Relaxed structures from a DFT study of these cases:
- Ge2H6 adsorbed on Si0.5Ge0.5(100)-(2×1), with one H on each dimer atom
- the reaction Ge-H* + Ge2H6 → Ge-GeH2(GeH3)* + H2 on Si0.5Ge0.5(100)-(2×1), with one H on each dimer atom
- the reaction Ge2H6 → GeH2(GeH3)* + H* (opening one of the surface's Si-Ge bonds) on Si0.5Ge0.5(100)-(2×1), with one H on each dimer atom
- the reaction Si-H* + Ge2H6 → Si-GeH2(GeH3)* + H2 on Si0.5Ge0.5(100)-(2×1), with one H on each dimer atom
- the reaction Ge-H* + Ge2H6 → Ge-GeH3* + GeH4 on Si0.5Ge0.5(100)-(2×1), with one H on each dimer atom
- the reaction Ge2H6 → GeH3* + GeH3* (opening one of the surface's Si-Ge bonds) on Si0.5Ge0.5(100)-(2×1), with one H on each dimer atom

They can include metastable forms and reference structures, such as a clean host or a free molecule. Learned potentials proposed many of the starting structures, and made any amorphous part.

A slab (Ge30H30Si28), relaxed in r2SCAN+rVV10 with the first 32 atoms held:
88
Lattice="11.0667 0 0 0 11.0667 0 0 0 30" pbc="T T F"
H 3.598 0.842 6.015
H 9.121 0.841 6.006
H 4.704 1.916 6.021
H 10.257 1.954 6.036
H 0.807 3.582 6.037
H 6.372 3.599 6.017
H 1.93 4.685 6.029
H 7.483 4.721 6.046
H 9.133 6.326 6.044
H 3.584 6.371 6
H 4.724 7.488 6.036
H 10.237 7.505 6.044
H 0.831 9.102 6.049
H 6.342 9.119 6.042
H 1.928 10.234 6.017
H 7.467 10.225 6.018
Ge 2.767 0 6.959
Ge 8.3 0 6.959
Si 0 2.767 6.959
Ge 5.533 2.767 6.959
Ge 2.767 5.533 6.959
Si 8.3 5.533 6.959
Si 0 8.3 6.959
Si 5.533 8.3 6.959
Si 1.383 1.383 8.343
Ge 6.917 1.383 8.343
Si 4.15 4.15 8.343
Ge 9.683 4.15 8.343
Si 1.383 6.917 8.343
Si 6.917 6.917 8.343
Ge 4.15 9.683 8.343
Ge 9.683 9.683 8.343
Si 2.724 2.807 9.676
Si 0.05 5.512 9.704
Ge 5.532 5.533 9.719
Ge 2.753 8.277 9.741
Si 8.258 8.303 9.689
Si 5.549 11.047 9.715
Ge 11.065 0.047 9.759
Ge 8.334 2.741 9.786
Ge 4.117 1.383 10.987
Ge 9.665 6.899 10.988
Si 1.367 4.127 11.139
Si 6.934 4.163 11.056
Si 1.396 9.702 11.053
Si 9.721 1.404 11.228
Ge 4.157 6.914 11.219
Ge 6.906 9.666 11.169
Ge 5.537 2.777 12.361
Si 8.278 5.542 12.357
Ge 11.054 8.326 12.36
Si 2.766 11.055 12.357
Si 0.039 2.767 12.591
Ge 2.726 5.489 12.622
Si 5.532 8.3 12.632
Ge 8.346 11.064 12.626
Si 1.46 1.284 13.832
Si 6.98 6.837 13.836
Si 4.08 9.765 13.83
Ge 6.838 1.44 13.922
Ge 9.628 4.24 13.86
Ge 1.284 6.989 13.932
Si 9.783 9.616 13.903
Ge 4.229 4.073 13.951
Si 5.017 0.437 15.092
Ge 3.288 2.152 15.131
Si 6.064 5.078 15.116
Si 10.497 6.08 15.12
Ge 8.778 7.804 15.102
Ge 2.267 8.875 15.127
Si 0.51 10.587 15.077
Ge 7.773 3.324 15.164
H 2.59 5.355 16.43
H 5.363 0.029 16.486
H 0.119 2.917 16.458
H 5.72 5.494 16.508
H 10.797 5.726 16.537
H 8.36 8.167 16.535
H 0.16 10.991 16.471
H 2.908 2.455 16.589
H 8.176 2.976 16.606
H 2.67 8.533 16.57
Ge 0.5 3.302 17.888
Ge 2.22 4.991 17.868
H 0.982 2.044 18.605
H 10.314 3.818 18.59
H 3.481 4.494 18.569
H 1.737 6.26 18.566

A slab (Ge30H30Si28), relaxed in r2SCAN+rVV10 with the first 32 atoms held:
88
Lattice="11.0667 0 0 0 11.0667 0 0 0 30" pbc="T T F"
H 3.598 0.842 6.015
H 9.121 0.841 6.006
H 4.704 1.916 6.021
H 10.257 1.954 6.036
H 0.807 3.582 6.037
H 6.372 3.599 6.017
H 1.93 4.685 6.029
H 7.483 4.721 6.046
H 9.133 6.326 6.044
H 3.584 6.371 6
H 4.724 7.488 6.036
H 10.237 7.505 6.044
H 0.831 9.102 6.049
H 6.342 9.119 6.042
H 1.928 10.234 6.017
H 7.467 10.225 6.018
Ge 2.767 0 6.959
Ge 8.3 0 6.959
Si 0 2.767 6.959
Ge 5.533 2.767 6.959
Ge 2.767 5.533 6.959
Si 8.3 5.533 6.959
Si 0 8.3 6.959
Si 5.533 8.3 6.959
Si 1.383 1.383 8.343
Ge 6.917 1.383 8.343
Si 4.15 4.15 8.343
Ge 9.683 4.15 8.343
Si 1.383 6.917 8.343
Si 6.917 6.917 8.343
Ge 4.15 9.683 8.343
Ge 9.683 9.683 8.343
Si 2.725 2.807 9.674
Si 0.051 5.513 9.702
Ge 5.533 5.534 9.722
Ge 2.754 8.278 9.743
Si 8.257 8.302 9.688
Si 5.549 11.045 9.714
Ge 11.065 0.045 9.761
Ge 8.332 2.741 9.787
Ge 4.117 1.383 10.982
Ge 9.664 6.899 10.984
Si 1.372 4.133 11.133
Si 6.934 4.164 11.061
Si 1.396 9.702 11.058
Si 9.715 1.398 11.228
Ge 4.164 6.921 11.225
Ge 6.9 9.66 11.169
Ge 5.534 2.773 12.361
Si 8.28 5.546 12.359
Ge 11.051 8.323 12.36
Si 2.771 11.057 12.357
Si 0.041 2.769 12.571
Ge 2.733 5.495 12.621
Ge 8.335 11.053 12.626
Si 5.535 8.303 12.653
Si 1.459 1.297 13.814
Ge 9.642 4.239 13.843
Si 4.079 9.778 13.848
Ge 6.826 1.427 13.922
Ge 4.229 4.073 13.95
Si 6.993 6.836 13.856
Ge 1.284 6.989 13.932
Si 9.772 9.606 13.902
Si 4.993 0.462 15.116
Ge 3.256 2.18 15.148
Ge 7.798 3.3 15.14
Si 6.092 5.044 15.099
Si 10.525 6.049 15.138
Ge 8.803 7.782 15.126
Ge 2.236 8.903 15.11
Si 0.488 10.612 15.053
H 5.38 8.173 16.433
H 0.148 11.018 16.449
H 5.351 0.059 16.508
H 5.786 5.404 16.514
H 10.864 5.646 16.534
H 2.922 5.714 16.469
H 2.826 2.524 16.582
H 8.199 2.964 16.586
H 8.387 8.159 16.556
H 2.587 8.602 16.576
Ge 3.307 6.106 17.896
Ge 5.022 7.8 17.872
H 3.798 4.852 18.614
H 2.053 6.616 18.602
H 6.29 7.294 18.556
H 4.55 9.063 18.586

A slab (Ge30H30Si28), relaxed in r2SCAN+rVV10 with the first 32 atoms held:
88
Lattice="11.0667 0 0 0 11.0667 0 0 0 30" pbc="T T F"
H 3.598 0.842 6.015
H 9.121 0.841 6.006
H 4.704 1.916 6.021
H 10.257 1.954 6.036
H 0.807 3.582 6.037
H 6.372 3.599 6.017
H 1.93 4.685 6.029
H 7.483 4.721 6.046
H 9.133 6.326 6.044
H 3.584 6.371 6
H 4.724 7.488 6.036
H 10.237 7.505 6.044
H 0.831 9.102 6.049
H 6.342 9.119 6.042
H 1.928 10.234 6.017
H 7.467 10.225 6.018
Ge 2.767 0 6.959
Ge 8.3 0 6.959
Si 0 2.767 6.959
Ge 5.533 2.767 6.959
Ge 2.767 5.533 6.959
Si 8.3 5.533 6.959
Si 0 8.3 6.959
Si 5.533 8.3 6.959
Si 1.383 1.383 8.343
Ge 6.917 1.383 8.343
Si 4.15 4.15 8.343
Ge 9.683 4.15 8.343
Si 1.383 6.917 8.343
Si 6.917 6.917 8.343
Ge 4.15 9.683 8.343
Ge 9.683 9.683 8.343
Si 2.723 2.806 9.673
Si 0.049 5.511 9.702
Ge 5.534 5.533 9.721
Ge 2.753 8.279 9.742
Si 8.259 8.304 9.687
Si 5.551 11.047 9.713
Ge 11.064 0.046 9.762
Ge 8.333 2.74 9.788
Ge 4.117 1.383 10.982
Ge 9.664 6.899 10.984
Si 1.361 4.122 11.134
Si 6.934 4.163 11.061
Si 1.395 9.702 11.058
Si 9.716 1.398 11.234
Ge 4.163 6.92 11.22
Ge 6.912 9.672 11.168
Ge 5.534 2.772 12.361
Si 8.281 5.544 12.357
Ge 11.049 8.324 12.361
Si 2.77 11.059 12.357
Si 0.034 2.761 12.59
Ge 2.724 5.486 12.603
Si 5.543 8.311 12.632
Ge 8.344 11.061 12.646
Si 1.462 1.285 13.832
Si 6.991 6.848 13.836
Si 4.092 9.776 13.829
Ge 6.825 1.44 13.938
Ge 4.216 4.074 13.935
Ge 9.629 4.24 13.86
Ge 1.284 6.975 13.915
Si 9.783 9.604 13.921
Si 4.994 0.455 15.114
Ge 3.262 2.178 15.15
Ge 7.746 3.351 15.145
Si 6.042 5.097 15.094
Si 10.525 6.052 15.139
Ge 8.797 7.78 15.126
Ge 2.288 8.851 15.103
Si 0.54 10.56 15.058
H 8.467 0.183 16.417
H 5.345 0.037 16.504
H 10.916 2.646 16.47
H 5.702 5.503 16.49
H 10.87 5.66 16.536
H 0.243 10.925 16.473
H 2.844 2.527 16.586
H 8.109 3.05 16.609
H 8.367 8.146 16.554
H 2.679 8.517 16.552
Ge 8.853 0.519 17.858
Ge 10.546 2.235 17.895
H 9.364 10.308 18.518
H 7.595 0.98 18.589
H 0.743 1.728 18.584
H 10.047 3.473 18.634

A slab (Ge30H30Si28), relaxed in r2SCAN+rVV10 with the first 32 atoms held:
88
Lattice="11.0667 0 0 0 11.0667 0 0 0 30" pbc="T T F"
H 3.598 0.842 6.015
H 9.121 0.841 6.006
H 4.704 1.916 6.021
H 10.257 1.954 6.036
H 0.807 3.582 6.037
H 6.372 3.599 6.017
H 1.93 4.685 6.029
H 7.483 4.721 6.046
H 9.133 6.326 6.044
H 3.584 6.371 6
H 4.724 7.488 6.036
H 10.237 7.505 6.044
H 0.831 9.102 6.049
H 6.342 9.119 6.042
H 1.928 10.234 6.017
H 7.467 10.225 6.018
Ge 2.767 0 6.959
Ge 8.3 0 6.959
Si 0 2.767 6.959
Ge 5.533 2.767 6.959
Ge 2.767 5.533 6.959
Si 8.3 5.533 6.959
Si 0 8.3 6.959
Si 5.533 8.3 6.959
Si 1.383 1.383 8.343
Ge 6.917 1.383 8.343
Si 4.15 4.15 8.343
Ge 9.683 4.15 8.343
Si 1.383 6.917 8.343
Si 6.917 6.917 8.343
Ge 4.15 9.683 8.343
Ge 9.683 9.683 8.343
Si 2.724 2.806 9.676
Si 0.05 5.512 9.704
Ge 5.533 5.533 9.72
Ge 2.753 8.277 9.741
Si 8.258 8.302 9.689
Si 5.549 11.047 9.715
Ge 11.065 0.047 9.759
Ge 8.334 2.741 9.786
Ge 4.117 1.383 10.987
Ge 9.665 6.899 10.988
Si 1.367 4.127 11.139
Si 6.934 4.163 11.057
Si 1.396 9.703 11.053
Si 9.72 1.404 11.229
Ge 4.158 6.914 11.219
Ge 6.906 9.666 11.169
Ge 5.537 2.776 12.362
Si 8.278 5.542 12.358
Ge 11.055 8.326 12.36
Si 2.766 11.055 12.357
Si 0.039 2.766 12.591
Ge 2.726 5.488 12.622
Si 5.532 8.3 12.633
Ge 8.346 11.064 12.627
Si 1.46 1.284 13.832
Si 6.98 6.837 13.837
Si 4.08 9.765 13.83
Ge 6.838 1.439 13.923
Ge 9.629 4.24 13.861
Ge 1.284 6.989 13.93
Si 9.783 9.616 13.903
Ge 4.229 4.073 13.951
Si 5.016 0.437 15.093
Ge 3.287 2.152 15.132
Si 6.064 5.077 15.117
Si 10.499 6.08 15.119
Ge 8.778 7.804 15.103
Ge 2.267 8.874 15.127
Si 0.51 10.587 15.077
Ge 7.773 3.324 15.164
H 2.595 5.351 16.441
H 5.363 0.028 16.486
H 0.121 2.912 16.458
H 5.72 5.494 16.508
H 10.802 5.729 16.536
H 8.361 8.168 16.536
H 0.161 10.991 16.471
H 2.904 2.453 16.59
H 8.176 2.974 16.605
H 2.67 8.531 16.57
Ge 0.477 3.317 17.888
Ge 2.219 4.984 17.877
H 0.927 2.066 18.637
H 10.283 3.862 18.555
H 3.472 4.466 18.576
H 1.753 6.255 18.582

A slab (Ge30H30Si28), relaxed in r2SCAN+rVV10 with the first 32 atoms held:
88
Lattice="11.0667 0 0 0 11.0667 0 0 0 30" pbc="T T F"
H 3.598 0.842 6.015
H 9.121 0.841 6.006
H 4.704 1.916 6.021
H 10.257 1.954 6.036
H 0.807 3.582 6.037
H 6.372 3.599 6.017
H 1.93 4.685 6.029
H 7.483 4.721 6.046
H 9.133 6.326 6.044
H 3.584 6.371 6
H 4.724 7.488 6.036
H 10.237 7.505 6.044
H 0.831 9.102 6.049
H 6.342 9.119 6.042
H 1.928 10.234 6.017
H 7.467 10.225 6.018
Ge 2.767 0 6.959
Ge 8.3 0 6.959
Si 0 2.767 6.959
Ge 5.533 2.767 6.959
Ge 2.767 5.533 6.959
Si 8.3 5.533 6.959
Si 0 8.3 6.959
Si 5.533 8.3 6.959
Si 1.383 1.383 8.343
Ge 6.917 1.383 8.343
Si 4.15 4.15 8.343
Ge 9.683 4.15 8.343
Si 1.383 6.917 8.343
Si 6.917 6.917 8.343
Ge 4.15 9.683 8.343
Ge 9.683 9.683 8.343
Si 2.725 2.806 9.675
Si 0.049 5.513 9.703
Ge 5.534 5.535 9.719
Ge 2.755 8.279 9.741
Si 8.258 8.303 9.69
Si 5.55 11.046 9.716
Ge 11.063 0.045 9.759
Ge 8.332 2.739 9.786
Ge 4.118 1.383 10.987
Ge 9.664 6.9 10.989
Si 1.367 4.127 11.133
Si 6.934 4.164 11.057
Si 1.396 9.702 11.053
Si 9.709 1.392 11.228
Ge 4.17 6.926 11.22
Ge 6.905 9.666 11.174
Ge 5.538 2.776 12.362
Si 8.277 5.542 12.358
Ge 11.053 8.328 12.361
Si 2.767 11.054 12.357
Si 0.031 2.758 12.57
Ge 2.735 5.498 12.602
Ge 8.337 11.055 12.646
Si 5.541 8.309 12.653
Si 1.448 1.286 13.812
Ge 9.631 4.226 13.842
Si 4.078 9.777 13.848
Ge 6.825 1.441 13.939
Ge 4.228 4.087 13.934
Si 6.992 6.835 13.855
Ge 1.297 6.988 13.914
Si 9.784 9.605 13.92
Si 4.963 0.49 15.097
Ge 3.235 2.204 15.124
Si 6.065 5.072 15.118
Si 10.549 6.027 15.113
Ge 8.831 7.751 15.108
Ge 2.262 8.875 15.129
Si 0.51 10.592 15.076
Ge 7.778 3.323 15.163
H 8.122 10.903 16.434
H 5.269 0.128 16.51
H 5.714 5.474 16.512
H 10.884 5.636 16.514
H 5.669 8.438 16.481
H 0.169 11.01 16.468
H 2.816 2.539 16.564
H 8.193 2.982 16.604
H 8.457 8.075 16.562
H 2.653 8.527 16.573
Ge 6.055 8.832 17.907
Ge 7.744 10.552 17.874
H 7.233 0.755 18.551
H 6.565 7.583 18.621
H 4.799 9.327 18.619
H 9.008 10.087 18.593

A slab (Ge30H30Si28), relaxed in r2SCAN+rVV10 with the first 32 atoms held:
88
Lattice="11.0667 0 0 0 11.0667 0 0 0 30" pbc="T T F"
H 3.598 0.842 6.015
H 9.121 0.841 6.006
H 4.704 1.916 6.021
H 10.257 1.954 6.036
H 0.807 3.582 6.037
H 6.372 3.599 6.017
H 1.93 4.685 6.029
H 7.483 4.721 6.046
H 9.133 6.326 6.044
H 3.584 6.371 6
H 4.724 7.488 6.036
H 10.237 7.505 6.044
H 0.831 9.102 6.049
H 6.342 9.119 6.042
H 1.928 10.234 6.017
H 7.467 10.225 6.018
Ge 2.767 0 6.959
Ge 8.3 0 6.959
Si 0 2.767 6.959
Ge 5.533 2.767 6.959
Ge 2.767 5.533 6.959
Si 8.3 5.533 6.959
Si 0 8.3 6.959
Si 5.533 8.3 6.959
Si 1.383 1.383 8.343
Ge 6.917 1.383 8.343
Si 4.15 4.15 8.343
Ge 9.683 4.15 8.343
Si 1.383 6.917 8.343
Si 6.917 6.917 8.343
Ge 4.15 9.683 8.343
Ge 9.683 9.683 8.343
Si 2.725 2.806 9.675
Si 0.049 5.513 9.703
Ge 5.535 5.535 9.72
Ge 2.755 8.279 9.741
Si 8.258 8.303 9.69
Si 5.55 11.046 9.716
Ge 11.063 0.045 9.759
Ge 8.332 2.74 9.786
Ge 4.118 1.383 10.987
Ge 9.664 6.9 10.988
Si 1.368 4.128 11.133
Si 6.934 4.164 11.057
Si 1.397 9.702 11.053
Si 9.709 1.392 11.227
Ge 4.17 6.926 11.22
Ge 6.905 9.666 11.174
Ge 5.538 2.776 12.362
Si 8.278 5.542 12.358
Ge 11.054 8.328 12.36
Si 2.768 11.054 12.357
Si 0.031 2.758 12.569
Ge 2.736 5.498 12.602
Ge 8.337 11.055 12.644
Si 5.541 8.308 12.653
Si 1.448 1.286 13.812
Ge 9.632 4.226 13.841
Si 4.078 9.778 13.849
Ge 6.825 1.44 13.938
Ge 4.228 4.087 13.935
Si 6.993 6.835 13.856
Ge 1.298 6.989 13.914
Si 9.784 9.605 13.918
Si 4.964 0.49 15.098
Ge 3.235 2.203 15.125
Si 6.066 5.071 15.118
Si 10.55 6.027 15.113
Ge 8.833 7.752 15.107
Ge 2.262 8.876 15.129
Si 0.509 10.594 15.075
Ge 7.779 3.322 15.162
H 8.12 10.919 16.427
H 5.271 0.128 16.512
H 5.717 5.47 16.513
H 10.886 5.637 16.513
H 5.675 8.448 16.497
H 0.164 11.013 16.466
H 2.816 2.538 16.564
H 8.193 2.981 16.603
H 8.46 8.077 16.561
H 2.652 8.528 16.574
Ge 6.084 8.832 17.919
Ge 7.762 10.563 17.871
H 7.252 0.762 18.555
H 6.615 7.581 18.613
H 9.036 10.103 18.573
H 4.838 9.313 18.657

A slab (Ge30H30Si28), relaxed in r2SCAN+rVV10 with the first 32 atoms held:
88
Lattice="11.0667 0 0 0 11.0667 0 0 0 30" pbc="T T F"
H 3.598 0.842 6.015
H 9.121 0.841 6.005
H 4.704 1.916 6.021
H 10.257 1.954 6.036
H 0.807 3.582 6.037
H 6.372 3.599 6.016
H 1.93 4.685 6.029
H 7.483 4.721 6.046
H 9.133 6.326 6.044
H 3.584 6.371 6
H 4.724 7.488 6.036
H 10.237 7.505 6.044
H 0.831 9.102 6.049
H 6.342 9.119 6.042
H 1.928 10.234 6.016
H 7.467 10.225 6.018
Ge 2.767 0 6.959
Ge 8.3 0 6.959
Si 0 2.767 6.959
Ge 5.533 2.767 6.959
Ge 2.767 5.533 6.959
Si 8.3 5.533 6.959
Si 0 8.3 6.959
Si 5.533 8.3 6.959
Si 1.383 1.383 8.343
Ge 6.917 1.383 8.343
Si 4.15 4.15 8.343
Ge 9.683 4.15 8.343
Si 1.383 6.917 8.343
Si 6.917 6.917 8.343
Ge 4.15 9.683 8.343
Ge 9.683 9.683 8.343
Si 2.726 2.804 9.673
Si 0.053 5.509 9.704
Ge 5.552 5.527 9.719
Ge 2.73 8.289 9.74
Si 8.254 8.307 9.691
Si 5.551 11.045 9.716
Ge 0.002 0.029 9.76
Ge 8.325 2.761 9.788
Ge 4.118 1.381 10.984
Ge 9.663 6.898 10.983
Si 1.371 4.123 11.134
Si 6.957 4.19 11.103
Si 1.365 9.678 11.1
Si 9.714 1.4 11.187
Ge 4.161 6.924 11.166
Ge 6.906 9.669 11.178
Ge 5.542 2.776 12.362
Si 8.321 5.584 12.421
Ge 11.007 8.282 12.428
Si 2.763 11.05 12.357
Si 0.028 2.736 12.55
Ge 8.358 0.021 12.611
Ge 2.765 5.502 12.57
Si 5.502 8.291 12.605
Si 1.453 1.282 13.815
Si 6.943 6.867 13.847
Si 4.082 9.772 13.833
Ge 6.834 1.44 13.928
Ge 4.228 4.081 13.931
Ge 9.662 4.199 13.855
Ge 1.338 6.961 13.914
Si 9.758 9.645 13.933
Si 4.99 0.465 15.097
Ge 3.254 2.185 15.126
Si 6.06 5.077 15.114
Ge 2.273 8.869 15.125
Si 0.517 10.589 15.083
Ge 7.779 3.326 15.162
Si 0.036 5.493 15.241
Ge 8.115 8.458 15.212
H 7.034 9.56 15.359
H 0.945 4.562 15.971
H 10.325 6.247 16.259
H 5.318 0.075 16.498
H 5.704 5.477 16.509
H 0.187 11.006 16.479
H 2.831 2.529 16.563
H 8.176 2.984 16.609
H 2.671 8.527 16.57
Ge 8.389 7.775 17.522
H 8.325 6.253 17.641
H 5.251 8.444 17.897
H 9.726 8.239 18.1
Ge 6.524 8.762 18.676
H 6.69 10.276 18.728
H 6.377 8.229 20.098

A slab (Ge30H28Si28), relaxed in r2SCAN+rVV10 with the first 32 atoms held:
86
Lattice="11.0667 0 0 0 11.0667 0 0 0 30" pbc="T T F"
H 3.598 0.842 6.015
H 9.121 0.841 6.006
H 4.704 1.916 6.021
H 10.257 1.954 6.036
H 0.807 3.582 6.037
H 6.372 3.599 6.017
H 1.93 4.685 6.029
H 7.483 4.721 6.046
H 9.133 6.326 6.044
H 3.584 6.371 6
H 4.724 7.488 6.036
H 10.237 7.505 6.044
H 0.831 9.102 6.049
H 6.342 9.119 6.042
H 1.928 10.234 6.017
H 7.467 10.225 6.018
Ge 2.767 0 6.959
Ge 8.3 0 6.959
Si 0 2.767 6.959
Ge 5.533 2.767 6.959
Ge 2.767 5.533 6.959
Si 8.3 5.533 6.959
Si 0 8.3 6.959
Si 5.533 8.3 6.959
Si 1.383 1.383 8.343
Ge 6.917 1.383 8.343
Si 4.15 4.15 8.343
Ge 9.683 4.15 8.343
Si 1.383 6.917 8.343
Si 6.917 6.917 8.343
Ge 4.15 9.683 8.343
Ge 9.683 9.683 8.343
Si 2.724 2.806 9.675
Si 0.049 5.513 9.703
Ge 5.534 5.534 9.722
Ge 2.754 8.277 9.74
Si 8.257 8.303 9.689
Si 5.55 11.046 9.714
Ge 11.064 0.046 9.761
Ge 8.333 2.74 9.786
Ge 4.118 1.383 10.984
Ge 9.663 6.899 10.987
Si 1.366 4.128 11.135
Si 6.936 4.164 11.059
Si 1.395 9.699 11.053
Si 9.714 1.399 11.231
Ge 4.163 6.922 11.222
Ge 6.905 9.667 11.172
Ge 5.538 2.773 12.361
Si 8.28 5.543 12.36
Ge 11.05 8.326 12.36
Si 2.77 11.051 12.351
Si 0.036 2.765 12.581
Ge 2.727 5.496 12.611
Si 5.536 8.308 12.646
Ge 8.338 11.061 12.639
Si 1.465 1.285 13.81
Si 6.989 6.838 13.846
Si 4.078 9.778 13.843
Ge 6.825 1.44 13.937
Ge 4.226 4.078 13.935
Ge 9.633 4.238 13.857
Ge 1.284 6.989 13.924
Si 9.781 9.61 13.911
Si 4.982 0.469 15.113
Si 6.06 5.077 15.113
Si 10.525 6.054 15.136
Ge 8.799 7.785 15.121
Ge 2.262 8.875 15.125
Si 0.51 10.596 15.068
Ge 3.244 2.195 15.152
Ge 7.774 3.326 15.163
H 5.331 0.057 16.506
H 5.712 5.488 16.505
H 10.865 5.664 16.536
H 0.159 11.015 16.458
H 8.181 2.984 16.606
H 8.375 8.156 16.551
H 2.66 8.522 16.567
H 0.927 3.078 17.22
Ge 2.413 2.735 17.362
H 3.123 3.978 17.904
H 2.465 10.644 18.14
Ge 2.708 0.89 18.876
H 4.134 0.884 19.414
H 1.738 0.98 20.051

A slab (Ge30H28Si28), relaxed in r2SCAN+rVV10 with the first 32 atoms held:
86
Lattice="11.0667 0 0 0 11.0667 0 0 0 30" pbc="T T F"
H 3.598 0.842 6.015
H 9.121 0.841 6.006
H 4.704 1.916 6.021
H 10.257 1.954 6.036
H 0.807 3.582 6.037
H 6.372 3.599 6.017
H 1.93 4.685 6.029
H 7.483 4.721 6.046
H 9.133 6.326 6.044
H 3.584 6.371 6
H 4.724 7.488 6.036
H 10.237 7.505 6.044
H 0.831 9.102 6.049
H 6.342 9.119 6.042
H 1.928 10.234 6.017
H 7.467 10.225 6.018
Ge 2.767 0 6.959
Ge 8.3 0 6.959
Si 0 2.767 6.959
Ge 5.533 2.767 6.959
Ge 2.767 5.533 6.959
Si 8.3 5.533 6.959
Si 0 8.3 6.959
Si 5.533 8.3 6.959
Si 1.383 1.383 8.343
Ge 6.917 1.383 8.343
Si 4.15 4.15 8.343
Ge 9.683 4.15 8.343
Si 1.383 6.917 8.343
Si 6.917 6.917 8.343
Ge 4.15 9.683 8.343
Ge 9.683 9.683 8.343
Si 2.726 2.807 9.674
Si 0.052 5.512 9.703
Ge 5.531 5.535 9.719
Ge 2.754 8.278 9.744
Si 8.258 8.304 9.687
Si 5.55 11.047 9.715
Ge 11.064 0.044 9.76
Ge 8.332 2.74 9.788
Ge 4.118 1.385 10.985
Ge 9.666 6.901 10.983
Si 1.372 4.129 11.135
Si 6.928 4.163 11.056
Si 1.395 9.701 11.058
Si 9.715 1.395 11.23
Ge 4.164 6.919 11.225
Ge 6.906 9.665 11.17
Si 8.274 5.547 12.345
Ge 5.534 2.776 12.367
Ge 11.052 8.322 12.364
Si 2.768 11.059 12.356
Si 0.04 2.764 12.574
Ge 2.733 5.491 12.621
Si 5.54 8.305 12.645
Ge 8.34 11.053 12.638
Si 1.458 1.291 13.821
Ge 9.632 4.243 13.824
Si 6.996 6.835 13.846
Si 4.081 9.777 13.836
Ge 6.829 1.436 13.931
Ge 1.283 6.982 13.93
Si 9.782 9.603 13.917
Ge 4.231 4.078 13.957
Si 4.994 0.457 15.112
Ge 3.258 2.179 15.147
Ge 7.792 3.32 15.146
Si 6.082 5.07 15.115
Si 10.532 6.026 15.149
Ge 8.81 7.771 15.129
Ge 2.261 8.881 15.119
Si 0.508 10.596 15.07
H 5.345 0.042 16.502
H 5.765 5.479 16.514
H 0.166 11.007 16.464
H 2.826 2.515 16.585
H 8.202 2.98 16.589
H 3.162 5.653 16.568
H 8.382 8.137 16.559
H 2.662 8.561 16.567
H 10.934 3.619 17.204
Ge 0.045 5.139 17.284
Ge 2.341 5.587 17.854
H 10.18 5.643 18.387
H 2.481 6.918 18.584
H 2.91 4.478 18.735

A slab (Ge29H26Si28), relaxed in r2SCAN+rVV10 with the first 32 atoms held:
83
Lattice="11.0667 0 0 0 11.0667 0 0 0 30" pbc="T T F"
H 3.598 0.842 6.015
H 9.121 0.841 6.006
H 4.704 1.916 6.021
H 10.257 1.954 6.036
H 0.807 3.582 6.037
H 6.372 3.599 6.017
H 1.93 4.685 6.029
H 7.483 4.721 6.046
H 9.133 6.326 6.044
H 3.584 6.371 6
H 4.724 7.488 6.036
H 10.237 7.505 6.044
H 0.831 9.102 6.049
H 6.342 9.119 6.042
H 1.928 10.234 6.017
H 7.467 10.225 6.018
Ge 2.767 0 6.959
Ge 8.3 0 6.959
Si 0 2.767 6.959
Ge 5.533 2.767 6.959
Ge 2.767 5.533 6.959
Si 8.3 5.533 6.959
Si 0 8.3 6.959
Si 5.533 8.3 6.959
Si 1.383 1.383 8.343
Ge 6.917 1.383 8.343
Si 4.15 4.15 8.343
Ge 9.683 4.15 8.343
Si 1.383 6.917 8.343
Si 6.917 6.917 8.343
Ge 4.15 9.683 8.343
Ge 9.683 9.683 8.343
Si 2.724 2.806 9.674
Si 0.05 5.512 9.703
Ge 5.534 5.533 9.721
Ge 2.754 8.278 9.742
Si 8.258 8.304 9.688
Si 5.55 11.046 9.715
Ge 11.064 0.045 9.76
Ge 8.333 2.74 9.787
Ge 4.117 1.383 10.984
Ge 9.665 6.901 10.985
Si 1.367 4.126 11.135
Si 6.934 4.163 11.059
Si 1.396 9.702 11.056
Si 9.716 1.397 11.23
Ge 4.164 6.919 11.222
Ge 6.907 9.667 11.17
Ge 5.534 2.774 12.362
Si 8.279 5.545 12.355
Ge 11.053 8.325 12.361
Si 2.769 11.057 12.357
Si 0.037 2.763 12.582
Ge 2.73 5.49 12.613
Si 5.539 8.306 12.642
Ge 8.342 11.058 12.637
Si 1.459 1.286 13.825
Ge 9.63 4.239 13.847
Si 6.991 6.838 13.845
Si 4.084 9.777 13.837
Ge 6.83 1.441 13.929
Ge 4.225 4.074 13.944
Ge 1.288 6.985 13.923
Si 9.782 9.606 13.914
Si 4.997 0.459 15.111
Ge 3.26 2.177 15.147
Si 6.067 5.071 15.106
Si 10.527 6.049 15.132
Ge 8.801 7.78 15.123
Ge 2.269 8.873 15.121
Si 0.513 10.587 15.073
Ge 7.783 3.321 15.173
H 5.348 0.04 16.5
H 5.725 5.48 16.501
H 10.87 5.648 16.528
H 0.175 10.992 16.469
H 2.833 2.522 16.582
H 8.377 8.15 16.553
H 2.667 8.532 16.566
H 9.673 1.963 17.477
Ge 8.402 2.807 17.451
H 7.279 2.029 18.132
H 8.65 4.094 18.233
